Relaxed crystal structures

MnNiBi (F-43m), relaxed in r2SCAN:
{"group": "F-43m", "cell": {"a": 6.06}, "sites": [["Mn", "4a", 0, 0, 0], ["Bi", "4b", 0.5, 0.5, 0.5], ["Ni", "4c", 0.25, 0.25, 0.25]]}

Mn4Ni7Ga4 (P-43m), relaxed in r2SCAN:
{"group": "P-43m", "cell": {"a": 5.729}, "sites": [["Mn", "4e", 0.2406, 0.2406, 0.2406], ["Ga", "4e", 0.7574, 0.7574, 0.7574], ["Ni", "1b", 0.5, 0.5, 0.5], ["Ni", "3c", 0, 0.5, 0.5], ["Ni", "3d", 0.5, 0, 0]]}

Mn2Ni2GeTe (P-4m2), relaxed in r2SCAN:
{"group": "P-4m2", "cell": {"a": 4.078, "c": 5.766}, "sites": [["Ge", "1a", 0, 0, 0], ["Te", "1c", 0.5, 0.5, 0.5], ["Mn", "1b", 0.5, 0.5, 0], ["Mn", "1d", 0, 0, 0.5], ["Ni", "2g", 0, 0.5, 0.2412]]}
